Relaxed crystal structures

Na3SbS3 (P213), relaxed in r2SCAN:
{"group": "P2_13", "cell": {"a": 8.664}, "sites": [["Na", "4a", 0.0604, 0.0604, 0.0604], ["Na", "4a", 0.5692, 0.5692, 0.5692], ["Na", "4a", 0.8272, 0.8272, 0.8272], ["Sb", "4a", 0.2846, 0.2846, 0.2846], ["S", "12b", 0.0151, 0.2498, 0.3579]]}

NaScS2 (R-3m), relaxed in r2SCAN:
{"group": "R-3m", "cell": {"a": 3.76, "c": 19.693}, "sites": [["Sc", "3a", 0, 0, 0], ["Na", "3b", 0, 0, 0.5], ["S", "6c", 0, 0, 0.2609]]}

NaScS2 (Fd-3m), relaxed in r2SCAN:
{"group": "Fd-3m", "origin": 2, "cell": {"a": 10.831}, "sites": [["Na", "16c", 0, 0, 0], ["Sc", "16d", 0.5, 0.5, 0.5], ["S", "32e", 0.2596, 0.2596, 0.2596]]}

NaScS2 (P63/mmc), relaxed in r2SCAN:
{"group": "P6_3/mmc", "cell": {"a": 3.75, "c": 13.362}, "sites": [["Sc", "2a", 0, 0, 0], ["Na", "2d", "1/3", "2/3", 0.75], ["S", "4f", "1/3", "2/3", 0.1071]]}

NaAlS2 (R-3m), relaxed in r2SCAN:
{"group": "R-3m", "cell": {"a": 3.555, "c": 19.61}, "sites": [["Al", "3a", 0, 0, 0], ["Na", "3b", 0, 0, 0.5], ["S", "6c", 0, 0, 0.266]]}

Na3Sc7S12 (C2/m), relaxed in r2SCAN:
{"group": "C2/m", "cell": {"a": 6.46, "b": 11.191, "c": 12.745, "beta": 99.72}, "sites": [["Sc", "2a", 0, 0, 0], ["Sc", "4i", 0.7458, 0, 0.2376], ["Sc", "8j", 0.7459, 0.3333, 0.2375], ["Na", "2d", 0, 0.5, 0.5], ["Na", "4h", 0, 0.1663, 0.5], ["S", "4i", 0.3634, 0, 0.1229], ["S", "8j", 0.3797, 0.3389, 0.1229], ["S", "4i", 0.118, 0, 0.3534], ["S", "8j", 0.1169, 0.3332, 0.3511]]}

Na3Sc7S12 (C2/m), relaxed in r2SCAN:
{"group": "C2/m", "cell": {"a": 6.45, "b": 11.176, "c": 12.881, "beta": 99.62}, "sites": [["Sc", "2a", 0, 0, 0], ["Sc", "4i", 0.085, 0, 0.2547], ["Sc", "8j", 0.0776, 0.3333, 0.2329], ["Na", "2d", 0, 0.5, 0.5], ["Na", "4h", 0, 0.1669, 0.5], ["S", "4i", 0.36, 0, 0.1264], ["S", "8j", 0.3832, 0.3412, 0.1264], ["S", "4i", 0.7752, 0, 0.3534], ["S", "8j", 0.7891, 0.3286, 0.3529]]}

Na3Sc7S12 (P2/m), relaxed in r2SCAN:
{"group": "P2/m", "cell": {"a": 6.441, "b": 11.237, "c": 6.633, "beta": 108.42}, "sites": [["Sc", "1a", 0, 0, 0], ["Na", "2i", 0, 0.3334, 0], ["Na", "1e", 0.5, 0.5, 0], ["Sc", "1g", 0.5, 0, 0.5], ["Sc", "2l", 0.5, 0.3338, 0.5], ["Sc", "1f", 0, 0.5, 0.5], ["Sc", "2k", 0, 0.1665, 0.5], ["S", "2m", 0.7675, 0, 0.2613], ["S", "4o", 0.7579, 0.3312, 0.2815], ["S", "2n", 0.2629, 0.5, 0.2765], ["S", "4o", 0.2529, 0.1573, 0.2628]]}

NaCa2SbS4 (Fmm2), relaxed in r2SCAN:
{"group": "Fmm2", "cell": {"a": 11.434, "b": 8.103, "c": 8.096}, "sites": [["Sb", "4a", 0, 0, 0.023], ["Na", "4a", 0, 0, 0.4972], ["Ca", "8b", 0.25, 0.25, 0.2462], ["S", "8c", 0, 0.2284, 0.2242], ["S", "8d", 0.2424, 0, -0.0006]]}

KSbS2 (C2/c), relaxed in r2SCAN:
{"group": "C2/c", "cell": {"a": 8.861, "b": 9.2, "c": 7.838, "beta": 131.63}, "sites": [["K", "4e", 0, 0.6075, 0.25], ["Sb", "4e", 0, 0.159, 0.25], ["S", "8f", 0.2306, 0.3242, 0.2776]]}

NaScS2 (I41/amd), relaxed in r2SCAN:
{"group": "I4_1/amd", "origin": 1, "cell": {"a": 5.337, "c": 11.006}, "sites": [["Sc", "4a", 0, 0, 0], ["Na", "4b", 0, 0, 0.5], ["S", "8e", 0, 0, 0.231]]}
